Relaxed structures: Fe(110) on LaInO3(010) (orthorhombic perovskite structure)

The metal film is strained to fit the substrate, and the learned potential PET-MAD placed it. DFT then relaxed the substrate's upper half and the film's two nearest planes, with the rest of the film rigid.

The interface (48 Fe, 8 In, 8 La and 24 O atoms), relaxed in r2SCAN+rVV10:
88
Lattice="5.7177 0 0 0 11.8685 0 0 0 26.6829" pbc="T T F"
O 5.253 2.926 5.5
O 5.253 8.86 5.5
In 3.535 3.73 5.789
In 3.535 9.665 5.789
O 2.039 4.928 6.156
O 2.039 10.862 6.156
La 0.484 3.444 7.538
La 0.484 9.379 7.538
O 3.12 2.696 7.614
O 3.12 8.63 7.614
O 5.035 5.474 7.747
O 5.035 11.409 7.747
La 2.913 0.349 7.884
La 2.913 6.284 7.884
O 1.119 1.79 9.297
O 1.74 4.758 9.297
O 1.119 7.725 9.297
O 1.74 10.692 9.297
In 0.004 5.933 9.748
In 0.02 11.855 9.748
In 2.839 2.964 9.843
In 2.841 8.914 9.861
O 3.969 1.152 10.336
O 3.974 7.128 10.322
O 4.547 4.178 10.406
O 4.555 10.129 10.524
O 0.766 0.267 11.743
O 2.055 3.339 11.802
O 0.676 6.274 11.78
O 2.077 9.327 11.828
La 5.637 2.619 11.883
La 3.03 5.473 11.922
La 5.675 8.588 11.943
La 3.119 11.456 12.015
O 4.542 4.095 13.401
In 0.232 5.691 13.693
In 0.476 11.601 13.693
O 4.362 1.032 13.821
O 3.843 6.79 13.842
O 4.595 9.977 13.892
Fe 3.096 1.645 15.322
Fe 4.585 3.694 15.309
Fe 3.106 9.582 15.382
Fe 3.114 5.645 15.489
Fe 4.615 7.549 15.463
Fe 1.633 7.594 15.526
Fe 0.243 9.573 15.513
Fe 0.252 1.675 15.572
Fe 1.68 3.647 15.605
Fe 4.421 11.563 15.629
Fe 1.726 11.546 15.811
Fe 0.363 5.597 16.052
Fe 3.148 3.609 17.545
Fe 3.134 7.63 17.545
Fe 1.719 1.668 17.583
Fe 4.538 1.673 17.555
Fe 0.253 3.619 17.623
Fe 0.266 7.612 17.636
Fe 1.703 9.565 17.572
Fe 4.545 9.565 17.561
Fe 1.801 5.612 17.724
Fe 4.486 5.621 17.676
Fe 3.14 11.548 17.671
Fe 0.242 11.552 17.66
Fe 0.274 1.665 19.648
Fe 3.132 1.665 19.648
Fe 1.703 3.643 19.648
Fe 4.562 3.643 19.648
Fe 0.274 5.621 19.648
Fe 3.132 5.621 19.648
Fe 1.703 7.599 19.648
Fe 4.562 7.599 19.648
Fe 0.274 9.578 19.648
Fe 3.132 9.578 19.648
Fe 1.703 11.556 19.648
Fe 4.562 11.556 19.648
Fe 1.703 1.665 21.667
Fe 4.562 1.665 21.667
Fe 0.274 3.643 21.667
Fe 3.132 3.643 21.667
Fe 1.703 5.621 21.667
Fe 4.562 5.621 21.667
Fe 0.274 7.599 21.667
Fe 3.132 7.599 21.667
Fe 1.703 9.578 21.667
Fe 4.562 9.578 21.667
Fe 0.274 11.556 21.667
Fe 3.132 11.556 21.667

The substrate's slab alone (8 In, 8 La and 24 O atoms), relaxed in r2SCAN+rVV10:
40
Lattice="5.7177 0 0 0 11.8685 0 0 0 26.6829" pbc="T T F"
O 5.253 2.926 5.5
O 5.253 8.86 5.5
In 3.535 3.73 5.789
In 3.535 9.665 5.789
O 2.039 4.928 6.156
O 2.039 10.862 6.156
La 0.484 3.444 7.538
La 0.484 9.379 7.538
O 3.12 2.696 7.614
O 3.12 8.63 7.614
O 5.035 5.474 7.747
O 5.035 11.409 7.747
La 2.913 0.349 7.884
La 2.913 6.284 7.884
O 1.119 1.79 9.297
O 1.74 4.758 9.297
O 1.119 7.725 9.297
O 1.74 10.692 9.297
In 2.892 2.974 9.821
In 5.714 5.928 9.763
In 2.892 8.908 9.822
In 5.713 11.862 9.762
O 3.943 1.131 10.169
O 3.944 7.065 10.17
O 4.589 4.194 10.468
O 4.588 10.127 10.469
La 2.86 5.596 11.74
La 2.855 11.532 11.739
O 2.198 3.313 11.782
O 2.199 9.247 11.782
O 0.642 0.268 11.929
O 0.649 6.202 11.93
La 5.7 2.635 11.95
La 5.701 8.571 11.953
O 4.016 0.926 13.383
O 4.026 6.859 13.382
In 5.463 5.609 13.796
In 5.454 11.545 13.797
O 0.057 3.723 13.967
O 0.066 9.666 13.969

The substrate's slab alone (8 In, 8 La and 24 O atoms), relaxed in r2SCAN+rVV10:
40
Lattice="5.7177 0 0 0 11.8685 0 0 0 26.6829" pbc="T T F"
O 5.253 2.926 5.5
O 5.253 8.86 5.5
In 3.535 3.73 5.789
In 3.535 9.665 5.789
O 2.039 4.928 6.156
O 2.039 10.862 6.156
La 0.484 3.444 7.538
La 0.484 9.379 7.538
O 3.12 2.696 7.614
O 3.12 8.63 7.614
O 5.035 5.474 7.747
O 5.035 11.409 7.747
La 2.913 0.349 7.884
La 2.913 6.284 7.884
O 1.119 1.79 9.297
O 1.74 4.758 9.297
O 1.119 7.725 9.297
O 1.74 10.692 9.297
In 2.851 2.963 9.847
In 0.025 5.93 9.758
In 2.851 8.897 9.847
In 0.025 11.864 9.758
O 3.977 1.147 10.218
O 3.977 7.081 10.218
O 4.561 4.205 10.392
O 4.561 10.139 10.392
O 2.133 3.338 11.81
O 2.133 9.272 11.81
O 0.802 0.295 11.916
La 5.619 2.653 11.877
La 3.017 5.516 11.858
O 0.802 6.229 11.916
La 5.619 8.587 11.877
La 3.017 11.451 11.858
O 4.156 1.125 13.329
O 4.156 7.059 13.329
O 4.881 3.987 13.607
O 4.881 9.922 13.607
In 5.608 5.784 13.747
In 5.608 11.718 13.747

The strained film alone (48 Fe atoms), relaxed in r2SCAN+rVV10:
48
Lattice="5.7177 0 0 0 11.8685 0 0 0 26.6829" pbc="T T F"
Fe 1.664 0.164 15.971
Fe 4.523 0.164 15.971
Fe 0.234 2.142 15.971
Fe 3.093 2.142 15.971
Fe 1.664 4.12 15.971
Fe 4.523 4.12 15.971
Fe 0.234 6.099 15.971
Fe 3.093 6.098 15.971
Fe 1.664 8.077 15.971
Fe 4.523 8.077 15.971
Fe 0.234 10.055 15.971
Fe 3.093 10.055 15.971
Fe 0.234 0.17 17.985
Fe 3.093 0.17 17.985
Fe 1.664 2.148 17.985
Fe 4.523 2.148 17.985
Fe 0.234 4.126 17.985
Fe 3.093 4.126 17.985
Fe 1.664 6.104 17.985
Fe 4.523 6.104 17.985
Fe 0.234 8.082 17.985
Fe 3.093 8.082 17.985
Fe 1.664 10.06 17.985
Fe 4.523 10.06 17.985
Fe 1.664 0.196 20.022
Fe 4.522 0.196 20.022
Fe 0.234 2.174 20.022
Fe 3.093 2.174 20.022
Fe 1.664 4.152 20.022
Fe 4.522 4.152 20.022
Fe 0.234 6.13 20.022
Fe 3.093 6.13 20.022
Fe 1.664 8.108 20.022
Fe 4.522 8.108 20.022
Fe 0.234 10.087 20.022
Fe 3.093 10.087 20.022
Fe 0.234 0.196 22.041
Fe 3.093 0.196 22.041
Fe 1.664 2.174 22.041
Fe 4.522 2.174 22.041
Fe 0.234 4.152 22.041
Fe 3.093 4.152 22.041
Fe 1.664 6.13 22.041
Fe 4.522 6.13 22.041
Fe 0.234 8.108 22.041
Fe 3.093 8.108 22.041
Fe 1.664 10.087 22.041
Fe 4.522 10.087 22.041
